Relaxed crystal structures

AsSe2 (C2/m), relaxed in r2SCAN+D4:
{"group": "C2/m", "cell": {"a": 15.671, "b": 3.853, "c": 12.12, "beta": 124.62}, "sites": [["As", "4i", 0.1301, 0, 0.4402], ["As", "4i", 0.1826, 0, 0.0579], ["Se", "4i", 0.0328, 0.5, 0.933], ["Se", "4i", 0.0913, 0.5, 0.5631], ["Se", "4i", 0.1687, 0, 0.8513], ["Se", "4i", 0.2026, 0.5, 0.3515]]}
